Relaxed structures: monolayer SnSe2 on Zn(0001)

The learned potential PET-MAD placed the sheet on the contact. DFT then relaxed the sheet and the contact's outer planes.

The sheet on a slab of the contact (Se18Sn9Zn76), relaxed in r2SCAN+rVV10:
103
Lattice="11.4486 0 0 -5.7243 9.9147 0 0 0 27.4725" pbc="T T F"
Zn 1.506 0.174 7.031
Zn 6.026 0.696 7.031
Zn 10.545 1.218 7.031
Zn 3.615 1.739 7.031
Zn 8.134 2.261 7.031
Zn 1.205 2.783 7.031
Zn 5.724 3.305 7.031
Zn -1.205 3.827 7.031
Zn 3.314 4.349 7.031
Zn 7.833 4.87 7.031
Zn 0.904 5.392 7.031
Zn 5.423 5.914 7.031
Zn -1.506 6.436 7.031
Zn 3.013 6.958 7.031
Zn -3.917 7.479 7.031
Zn 0.603 8.001 7.031
Zn 5.122 8.523 7.031
Zn -1.808 9.045 7.031
Zn 2.711 9.567 7.031
Zn 0 0 9.454
Zn 4.519 0.522 9.454
Zn 9.038 1.044 9.454
Zn 2.109 1.565 9.454
Zn 6.628 2.087 9.454
Zn -0.301 2.609 9.454
Zn 4.218 3.131 9.454
Zn 8.737 3.653 9.454
Zn 1.808 4.175 9.454
Zn 6.327 4.697 9.454
Zn -0.603 5.218 9.454
Zn 3.917 5.74 9.454
Zn -3.013 6.262 9.454
Zn 1.506 6.784 9.454
Zn 6.026 7.306 9.454
Zn -0.904 7.827 9.454
Zn 3.615 8.349 9.454
Zn -3.314 8.871 9.454
Zn 1.205 9.393 9.454
Zn 1.506 0.174 11.822
Zn 6.026 0.696 11.822
Zn 10.545 1.218 11.822
Zn 3.615 1.739 11.822
Zn 8.134 2.261 11.822
Zn 1.205 2.783 11.822
Zn 5.724 3.305 11.822
Zn -1.205 3.827 11.822
Zn 3.314 4.349 11.822
Zn 7.833 4.87 11.822
Zn 0.904 5.392 11.822
Zn 5.423 5.914 11.822
Zn -1.506 6.436 11.822
Zn 3.013 6.958 11.822
Zn -3.917 7.479 11.822
Zn 0.603 8.001 11.822
Zn 5.122 8.523 11.822
Zn -1.808 9.045 11.822
Zn 2.711 9.567 11.822
Zn 9.053 1.045 14.242
Zn 2.102 1.558 14.242
Zn 4.23 3.127 14.247
Zn 8.726 3.663 14.182
Zn 1.808 4.186 14.244
Zn 6.326 4.706 14.181
Zn -0.608 5.211 14.181
Zn 6.043 7.312 14.184
Zn -0.904 7.811 14.183
Zn 3.612 8.338 14.243
Zn -3.303 8.868 14.182
Zn 1.2 9.402 14.24
Zn 4.515 0.505 14.628
Zn 6.633 2.095 14.624
Zn -0.309 2.623 14.629
Zn 3.937 5.742 14.632
Zn -3.011 6.261 14.646
Zn 1.5 6.781 14.623
Zn -5.716 9.908 14.625
Se 6.543 2.91 17.2
Se -1.073 2.953 17.198
Se 2.719 2.955 17.214
Se 4.611 6.239 17.197
Se -3.006 6.26 17.209
Se 0.844 6.289 17.2
Se -4.957 9.58 17.199
Se -1.109 9.588 17.197
Se 2.718 9.565 17.194
Sn 4.612 1.845 18.848
Sn 8.434 1.824 18.847
Sn 0.81 1.87 18.848
Sn 6.526 5.145 18.837
Sn -1.082 5.158 18.839
Sn 2.733 5.15 18.849
Sn -3.013 8.478 18.837
Sn 0.84 8.47 18.847
Sn 4.606 8.485 18.847
Se 6.524 0.748 20.422
Se 2.698 0.75 20.417
Se 10.353 0.763 20.422
Se 4.638 4.04 20.417
Se 0.819 4.075 20.418
Se 8.455 4.051 20.383
Se -1.1 7.377 20.383
Se 2.727 7.355 20.422
Se 6.523 7.354 20.382

The sheet on a slab of the contact (Se18Sn9Zn95), relaxed in r2SCAN+rVV10:
122
Lattice="11.4486 0 0 -5.7243 9.9147 0 0 0 29.8184" pbc="T T F"
Zn 0 0 7.074
Zn 4.519 0.522 7.074
Zn 9.038 1.044 7.074
Zn 2.109 1.565 7.074
Zn 6.628 2.087 7.074
Zn -0.301 2.609 7.074
Zn 4.218 3.131 7.074
Zn 8.737 3.653 7.074
Zn 1.808 4.175 7.074
Zn 6.327 4.697 7.074
Zn -0.603 5.218 7.074
Zn 3.917 5.74 7.074
Zn -3.013 6.262 7.074
Zn 1.506 6.784 7.074
Zn 6.026 7.306 7.074
Zn -0.904 7.827 7.074
Zn 3.615 8.349 7.074
Zn -3.314 8.871 7.074
Zn 1.205 9.393 7.074
Zn 1.506 0.174 9.474
Zn 6.026 0.696 9.474
Zn 10.545 1.218 9.474
Zn 3.615 1.739 9.474
Zn 8.134 2.261 9.474
Zn 1.205 2.783 9.474
Zn 5.724 3.305 9.474
Zn -1.205 3.827 9.474
Zn 3.314 4.349 9.474
Zn 7.833 4.87 9.474
Zn 0.904 5.392 9.474
Zn 5.423 5.914 9.474
Zn -1.506 6.436 9.474
Zn 3.013 6.958 9.474
Zn -3.917 7.479 9.474
Zn 0.603 8.001 9.474
Zn 5.122 8.523 9.474
Zn -1.808 9.045 9.474
Zn 2.711 9.567 9.474
Zn 0 0 11.802
Zn 4.519 0.522 11.802
Zn 9.038 1.044 11.802
Zn 2.109 1.565 11.802
Zn 6.628 2.087 11.802
Zn -0.301 2.609 11.802
Zn 4.218 3.131 11.802
Zn 8.737 3.653 11.802
Zn 1.808 4.175 11.802
Zn 6.327 4.697 11.802
Zn -0.603 5.218 11.802
Zn 3.917 5.74 11.802
Zn -3.013 6.262 11.802
Zn 1.506 6.784 11.802
Zn 6.026 7.306 11.802
Zn -0.904 7.827 11.802
Zn 3.615 8.349 11.802
Zn -3.314 8.871 11.802
Zn 1.205 9.393 11.802
Zn 1.506 0.174 14.163
Zn 6.026 0.696 14.163
Zn 10.545 1.218 14.163
Zn 3.615 1.739 14.163
Zn 8.134 2.261 14.163
Zn 1.205 2.783 14.163
Zn 5.724 3.305 14.163
Zn -1.205 3.827 14.163
Zn 3.314 4.349 14.163
Zn 7.833 4.87 14.163
Zn 0.904 5.392 14.163
Zn 5.423 5.914 14.163
Zn -1.506 6.436 14.163
Zn 3.013 6.958 14.163
Zn -3.917 7.479 14.163
Zn 0.603 8.001 14.163
Zn 5.122 8.523 14.163
Zn -1.808 9.045 14.163
Zn 2.711 9.567 14.163
Zn -0.314 2.619 16.508
Zn 8.734 3.664 16.513
Zn 1.803 4.168 16.514
Zn -2.998 6.271 16.508
Zn 1.507 6.77 16.507
Zn -0.892 7.828 16.513
Zn 0.013 0.004 16.579
Zn 4.51 0.517 16.576
Zn 6.641 2.083 16.578
Zn 4.219 3.146 16.581
Zn 6.024 7.297 16.577
Zn 3.609 8.36 16.579
Zn 9.043 1.053 16.965
Zn 2.102 1.582 16.968
Zn 6.346 4.699 16.973
Zn -0.601 5.22 16.962
Zn 3.911 5.742 16.96
Zn -3.309 8.867 16.964
Zn 1.199 9.38 16.968
Se 1.328 1.922 19.497
Se 5.117 1.924 19.511
Se 8.944 1.877 19.498
Se -0.607 5.229 19.509
Se 7.01 5.207 19.497
Se 3.243 5.261 19.5
Se -2.56 8.547 19.501
Se 5.117 8.534 19.493
Se 1.289 8.557 19.498
Sn 1.315 4.128 21.145
Sn 8.926 4.115 21.144
Sn -0.615 7.445 21.147
Sn 3.208 0.841 21.151
Sn 7.01 0.813 21.15
Sn 10.831 0.792 21.152
Sn 5.133 4.119 21.151
Sn 3.241 7.439 21.153
Sn 7.004 7.457 21.154
Se -0.594 3.019 22.689
Se 3.22 3.045 22.721
Se 7.036 3.007 22.72
Se -2.529 6.322 22.69
Se 1.301 6.347 22.69
Se 5.127 6.323 22.727
Se -4.422 9.649 22.727
Se -0.63 9.637 22.721
Se 3.197 9.632 22.726
